Relaxed structures from a DFT study of SiBr2Cl2 adsorbed on Si/Ti-terminated C54-TiSi2(131) (axes a < b < c)

They can include metastable forms and reference structures, such as a clean host or a free molecule. Learned potentials proposed many of the starting structures, and made any amorphous part.

A slab (Br2Cl2Si49Ti24), relaxed in rev-vdW-DF2 with the first 36 atoms held:
77
Lattice="11.2998 0 0 -0.3276 9.7828 0 0 0 25" pbc="T T F"
Ti 2.534 0.134 6.02
Si -0.004 1.211 6
Si 8.731 2.317 6.04
Ti 6.192 3.394 6.02
Si 3.653 4.472 6
Si 1.088 5.578 6.04
Ti 9.849 6.655 6.02
Si 7.311 7.733 6
Si 4.746 8.839 6.04
Si 6.667 0.95 6.575
Si 4.103 2.057 6.615
Ti 1.564 3.134 6.596
Si 10.325 4.211 6.575
Si 7.76 5.317 6.615
Ti 5.221 6.395 6.596
Si 2.682 7.472 6.575
Si 0.117 8.578 6.615
Ti 8.879 9.656 6.596
Si 4.083 0.167 8.302
Si 1.518 1.274 8.342
Ti 10.279 2.351 8.322
Si 7.74 3.428 8.302
Si 5.175 4.535 8.342
Ti 2.636 5.612 8.322
Si 0.098 6.689 8.302
Si 8.832 7.796 8.342
Ti 6.294 8.873 8.322
Si 8.189 1.013 8.918
Ti 5.651 2.09 8.898
Si 3.112 3.168 8.878
Si 0.547 4.274 8.918
Ti 9.308 5.351 8.898
Si 6.769 6.428 8.878
Si 4.204 7.535 8.918
Ti 1.666 8.612 8.898
Si 10.427 9.69 8.878
Ti 3.068 1.304 10.618
Si 0.507 2.411 10.609
Si 4.185 5.643 10.642
Si 7.823 8.907 10.619
Si 5.596 0.252 10.677
Si 9.245 3.512 10.697
Ti 6.705 4.59 10.689
Si 1.608 6.778 10.691
Ti 10.353 7.854 10.685
Si 10.845 5.388 11.14
Si 0.97 0.006 11.243
Ti 9.739 1.034 11.153
Si 7.232 2.135 11.191
Si 4.63 3.224 11.228
Ti 2.091 4.314 11.248
Ti 5.739 7.564 11.231
Si 3.227 8.669 11.225
Si 8.25 6.527 11.293
Si 1.997 2.383 12.783
Ti 7.117 0.274 12.888
Si 4.664 1.324 12.862
Si 8.358 4.54 12.908
Ti 3.154 6.815 12.902
Ti 10.82 3.55 12.983
Si 5.665 5.736 13.017
Si 0.658 7.96 13.006
Si 9.238 9.02 12.951
Si 0.978 5.596 13.294
Si 11.22 0.99 13.397
Ti 9.836 6.575 13.436
Si 8.789 2.041 13.487
Si 3.602 4.259 13.497
Si 7.264 7.575 13.516
Si 4.751 8.642 13.538
Ti 2.558 0.081 13.579
Ti 6.218 3.265 13.585
Si 2.547 3.461 15.511
Cl 0.371 3.456 15.639
Br 2.917 1.118 16.007
Br 6.272 3.302 15.975
Cl 3.014 4.337 17.327

A slab (Br2Cl2Si49Ti24), relaxed in rev-vdW-DF2 with the first 36 atoms held:
77
Lattice="11.2998 0 0 -0.3276 9.7828 0 0 0 25" pbc="T T F"
Ti 2.534 0.134 6.02
Si -0.004 1.211 6
Si 8.731 2.317 6.04
Ti 6.192 3.394 6.02
Si 3.653 4.472 6
Si 1.088 5.578 6.04
Ti 9.849 6.655 6.02
Si 7.311 7.733 6
Si 4.746 8.839 6.04
Si 6.667 0.95 6.575
Si 4.103 2.057 6.615
Ti 1.564 3.134 6.596
Si 10.325 4.211 6.575
Si 7.76 5.317 6.615
Ti 5.221 6.395 6.596
Si 2.682 7.472 6.575
Si 0.117 8.578 6.615
Ti 8.879 9.656 6.596
Si 4.083 0.167 8.302
Si 1.518 1.274 8.342
Ti 10.279 2.351 8.322
Si 7.74 3.428 8.302
Si 5.175 4.535 8.342
Ti 2.636 5.612 8.322
Si 0.098 6.689 8.302
Si 8.832 7.796 8.342
Ti 6.294 8.873 8.322
Si 8.189 1.013 8.918
Ti 5.651 2.09 8.898
Si 3.112 3.168 8.878
Si 0.547 4.274 8.918
Ti 9.308 5.351 8.898
Si 6.769 6.428 8.878
Si 4.204 7.535 8.918
Ti 1.666 8.612 8.898
Si 10.427 9.69 8.878
Si 0.522 2.378 10.633
Si 4.179 5.65 10.63
Si 7.836 8.912 10.642
Si 5.597 0.261 10.686
Ti 3.047 1.326 10.686
Si 9.265 3.52 10.684
Ti 6.706 4.591 10.666
Si 1.611 6.786 10.693
Ti 10.361 7.847 10.661
Ti 9.734 1.039 11.208
Si 7.231 2.151 11.181
Ti 2.103 4.3 11.162
Si 10.895 5.411 11.211
Ti 5.748 7.558 11.16
Si 3.241 8.664 11.196
Si 4.616 3.261 11.273
Si 8.271 6.52 11.285
Si 0.624 9.757 11.326
Ti 7.135 0.294 12.894
Si 4.699 1.295 12.888
Si 1.974 2.497 12.94
Ti 10.792 3.54 12.911
Si 8.325 4.541 12.855
Ti 3.157 6.797 12.905
Si 5.653 5.743 12.974
Si 0.689 7.785 12.957
Si 9.315 8.987 13.004
Si 7.209 7.598 13.434
Ti 2.541 0.01 13.539
Si 11.256 1.045 13.49
Si 8.747 2.109 13.534
Ti 6.21 3.269 13.453
Si 3.619 4.293 13.471
Si 1.152 5.328 13.496
Si 4.792 8.611 13.486
Ti 9.844 6.505 13.595
Si 1.229 8.856 15.687
Br 9.66 6.215 15.949
Br 3.215 0.824 16.032
Cl 2.024 7.198 16.671
Cl 10.958 9.495 16.876

A slab (Br2Cl2Si49Ti24), relaxed in rev-vdW-DF2 with the first 36 atoms held:
77
Lattice="11.2998 0 0 -0.3276 9.7828 0 0 0 25" pbc="T T F"
Ti 2.534 0.134 6.02
Si -0.004 1.211 6
Si 8.731 2.317 6.04
Ti 6.192 3.394 6.02
Si 3.653 4.472 6
Si 1.088 5.578 6.04
Ti 9.849 6.655 6.02
Si 7.311 7.733 6
Si 4.746 8.839 6.04
Si 6.667 0.95 6.575
Si 4.103 2.057 6.615
Ti 1.564 3.134 6.596
Si 10.325 4.211 6.575
Si 7.76 5.317 6.615
Ti 5.221 6.395 6.596
Si 2.682 7.472 6.575
Si 0.117 8.578 6.615
Ti 8.879 9.656 6.596
Si 4.083 0.167 8.302
Si 1.518 1.274 8.342
Ti 10.279 2.351 8.322
Si 7.74 3.428 8.302
Si 5.175 4.535 8.342
Ti 2.636 5.612 8.322
Si 0.098 6.689 8.302
Si 8.832 7.796 8.342
Ti 6.294 8.873 8.322
Si 8.189 1.013 8.918
Ti 5.651 2.09 8.898
Si 3.112 3.168 8.878
Si 0.547 4.274 8.918
Ti 9.308 5.351 8.898
Si 6.769 6.428 8.878
Si 4.204 7.535 8.918
Ti 1.666 8.612 8.898
Si 10.427 9.69 8.878
Si 0.521 2.378 10.632
Si 4.179 5.649 10.631
Si 7.836 8.912 10.641
Si 5.598 0.261 10.687
Ti 3.047 1.325 10.687
Si 9.264 3.52 10.683
Ti 6.706 4.591 10.667
Si 1.61 6.785 10.693
Ti 10.361 7.847 10.659
Ti 9.732 1.04 11.207
Si 7.231 2.151 11.181
Ti 2.102 4.299 11.165
Si 10.894 5.411 11.212
Ti 5.748 7.557 11.16
Si 3.243 8.664 11.194
Si 4.616 3.26 11.276
Si 8.272 6.519 11.284
Si 0.622 9.758 11.325
Ti 7.137 0.293 12.895
Si 4.7 1.294 12.889
Si 1.973 2.493 12.941
Ti 10.791 3.538 12.91
Si 8.326 4.543 12.86
Ti 3.156 6.797 12.904
Si 5.653 5.742 12.974
Si 0.691 7.782 12.953
Si 9.321 8.987 13.001
Si 7.212 7.597 13.431
Ti 2.543 0.007 13.533
Si 11.257 1.046 13.491
Si 8.746 2.111 13.532
Ti 6.211 3.269 13.453
Si 3.616 4.295 13.473
Si 1.152 5.326 13.502
Si 4.795 8.606 13.486
Ti 9.844 6.508 13.596
Si 1.23 8.91 15.712
Cl 3.14 0.698 15.919
Br 9.68 6.271 15.957
Cl 2.038 7.282 16.733
Br 10.884 9.698 17.019

A slab (Br2Cl2Si49Ti24), relaxed in rev-vdW-DF2 with the first 36 atoms held:
77
Lattice="11.2998 0 0 -0.3276 9.7828 0 0 0 25" pbc="T T F"
Ti 2.534 0.134 6.02
Si -0.004 1.211 6
Si 8.731 2.317 6.04
Ti 6.192 3.394 6.02
Si 3.653 4.472 6
Si 1.088 5.578 6.04
Ti 9.849 6.655 6.02
Si 7.311 7.733 6
Si 4.746 8.839 6.04
Si 6.667 0.95 6.575
Si 4.103 2.057 6.615
Ti 1.564 3.134 6.596
Si 10.325 4.211 6.575
Si 7.76 5.317 6.615
Ti 5.221 6.395 6.596
Si 2.682 7.472 6.575
Si 0.117 8.578 6.615
Ti 8.879 9.656 6.596
Si 4.083 0.167 8.302
Si 1.518 1.274 8.342
Ti 10.279 2.351 8.322
Si 7.74 3.428 8.302
Si 5.175 4.535 8.342
Ti 2.636 5.612 8.322
Si 0.098 6.689 8.302
Si 8.832 7.796 8.342
Ti 6.294 8.873 8.322
Si 8.189 1.013 8.918
Ti 5.651 2.09 8.898
Si 3.112 3.168 8.878
Si 0.547 4.274 8.918
Ti 9.308 5.351 8.898
Si 6.769 6.428 8.878
Si 4.204 7.535 8.918
Ti 1.666 8.612 8.898
Si 10.427 9.69 8.878
Si 0.513 2.392 10.629
Si 4.181 5.648 10.623
Si 7.829 8.909 10.629
Si 5.598 0.264 10.689
Ti 3.045 1.334 10.678
Si 9.257 3.527 10.692
Ti 6.704 4.592 10.691
Si 1.626 6.768 10.668
Ti 10.362 7.846 10.672
Ti 9.723 1.044 11.196
Si 7.226 2.147 11.179
Ti 2.101 4.293 11.189
Si 10.887 5.405 11.191
Ti 5.746 7.563 11.206
Si 3.241 8.678 11.195
Si 4.614 3.253 11.278
Si 8.272 6.524 11.297
Si 0.628 9.779 11.277
Si 0.706 7.789 12.83
Ti 7.13 0.288 12.894
Si 4.661 1.276 12.936
Ti 10.791 3.547 12.9
Si 8.35 4.567 12.94
Ti 3.155 6.794 12.878
Si 1.982 2.478 12.977
Si 5.64 5.735 12.978
Si 9.294 8.988 12.956
Si 11.256 1.053 13.412
Ti 6.212 3.262 13.443
Si 8.739 2.127 13.515
Si 3.63 4.31 13.49
Si 1.152 5.328 13.494
Ti 9.898 6.549 13.504
Si 7.263 7.585 13.492
Si 4.754 8.632 13.514
Ti 2.184 9.769 13.51
Cl 10.515 6.819 16.053
Cl 1.796 9.144 16.09
Br 10.075 0.416 16.768
Si -0.061 8.599 16.95
Br 0.413 8.061 19.043

A slab (Br2Cl2Si49Ti24), relaxed in rev-vdW-DF2 with the first 36 atoms held:
77
Lattice="11.2998 0 0 -0.3276 9.7828 0 0 0 25" pbc="T T F"
Ti 2.534 0.134 6.02
Si -0.004 1.211 6
Si 8.731 2.317 6.04
Ti 6.192 3.394 6.02
Si 3.653 4.472 6
Si 1.088 5.578 6.04
Ti 9.849 6.655 6.02
Si 7.311 7.733 6
Si 4.746 8.839 6.04
Si 6.667 0.95 6.575
Si 4.103 2.057 6.615
Ti 1.564 3.134 6.596
Si 10.325 4.211 6.575
Si 7.76 5.317 6.615
Ti 5.221 6.395 6.596
Si 2.682 7.472 6.575
Si 0.117 8.578 6.615
Ti 8.879 9.656 6.596
Si 4.083 0.167 8.302
Si 1.518 1.274 8.342
Ti 10.279 2.351 8.322
Si 7.74 3.428 8.302
Si 5.175 4.535 8.342
Ti 2.636 5.612 8.322
Si 0.098 6.689 8.302
Si 8.832 7.796 8.342
Ti 6.294 8.873 8.322
Si 8.189 1.013 8.918
Ti 5.651 2.09 8.898
Si 3.112 3.168 8.878
Si 0.547 4.274 8.918
Ti 9.308 5.351 8.898
Si 6.769 6.428 8.878
Si 4.204 7.535 8.918
Ti 1.666 8.612 8.898
Si 10.427 9.69 8.878
Si 0.528 2.383 10.642
Si 4.165 5.644 10.618
Ti 10.383 7.825 10.617
Si 7.821 8.933 10.605
Si 5.588 0.251 10.698
Ti 3.048 1.328 10.688
Si 9.25 3.519 10.694
Ti 6.696 4.592 10.683
Si 1.61 6.773 10.675
Si 7.191 2.128 11.145
Ti 5.754 7.554 11.149
Ti 9.734 1.055 11.247
Ti 2.08 4.303 11.236
Si 10.869 5.409 11.23
Si 8.286 6.527 11.243
Si 3.247 8.655 11.191
Si 0.642 9.748 11.23
Si 4.592 3.265 11.295
Si 9.304 8.908 12.773
Si 4.7 1.277 12.908
Ti 10.797 3.55 12.905
Si 5.576 5.756 12.948
Ti 3.13 6.793 12.888
Si 0.679 7.842 12.855
Ti 7.161 0.287 12.984
Si 2.008 2.471 13.019
Si 8.306 4.696 13.007
Si 8.621 2.33 13.308
Ti 6.18 3.313 13.437
Si 7.232 7.505 13.39
Si 11.244 0.993 13.503
Si 3.608 4.311 13.519
Si 1.087 5.383 13.545
Si 4.806 8.555 13.484
Ti 2.56 -0.001 13.583
Ti 9.866 6.618 13.59
Si 10.188 0.111 15.489
Cl 8.012 0.136 15.626
Cl 10.192 7.708 15.872
Br 2.314 9.774 15.971
Br 10.695 0.987 17.489
